Relaxed point defects in Y5Zr3N8 (R-3m)

Each is one defect in a periodic cell, named by the atoms that it adds and removes. Nearby atoms may have rearranged, and its site needn't be the most stable one. Unless it was free, the lattice is the bulk crystal's, which may come from another functional.

One interstitial H atom (HN32Y20Zr12), relaxed in LDA with the lattice free:
65
Lattice="6.626 3.8255 -5.4463 0 7.6511 5.4463 6.626 -3.8255 5.4463" pbc="T T T"
Y 4.969 4.777 -2.726
N 1.699 0.988 -1.284
N 11.555 0.988 -1.284
N 3.306 3.771 -1.284
N 6.627 3.818 -1.27
N 9.948 3.771 -1.284
N 5.018 6.721 -1.299
N 8.236 6.721 -1.299
N 6.627 9.507 -1.299
N 4.833 1.034 -1.235
N 8.421 1.034 -1.235
Zr 3.311 0.012 -0.006
Zr 9.943 0.012 -0.006
Zr 4.957 2.863 -0.006
Zr 8.297 2.863 -0.006
Zr 6.627 5.747 -0.01
Zr 4.979 8.601 -0.01
Zr 8.275 8.601 -0.01
N 6.627 7.649 1.14
N 3.305 1.916 1.263
N 9.949 1.916 1.263
N 6.627 1.956 1.277
N 5.018 4.76 1.282
N 8.237 4.76 1.282
Y 3.321 -1.911 2.72
Y 9.934 -1.911 2.72
Y 1.659 0.952 2.721
Y 4.972 0.954 2.718
Y 8.282 0.954 2.718
Y 3.317 3.824 2.721
Y 6.627 3.816 2.72
Y 9.937 3.824 2.721
Y 1.659 6.695 2.721
Y 4.984 6.701 2.721
Y 8.27 6.701 2.721
Y 6.627 9.546 2.721
H 6.627 7.649 3.378
N 6.627 -0.002 4.176
N 5.02 2.887 4.162
N 8.234 2.887 4.162
N 6.627 5.578 4.211
N 3.319 5.739 4.177
N 9.935 5.739 4.177
Zr 4.978 -0.954 5.443
Zr 8.276 -0.954 5.443
Y 3.313 1.912 5.441
Zr 6.627 1.903 5.443
Y 9.941 1.912 5.441
Zr 4.981 4.771 5.441
Zr 8.273 4.771 5.441
Y 6.627 7.649 5.412
N 6.627 -1.864 6.728
N 5.014 0.929 6.728
N 8.24 0.929 6.728
N 6.627 3.813 6.709
N 3.308 3.874 6.728
N 9.946 3.874 6.728
N 1.698 6.662 6.728
N 4.932 6.67 6.724
N 8.322 6.67 6.724
N 11.556 6.662 6.728
Y 6.627 -0.002 8.156
Y 4.969 2.87 8.167
Y 6.627 5.738 8.165
Y 6.627 3.822 10.887
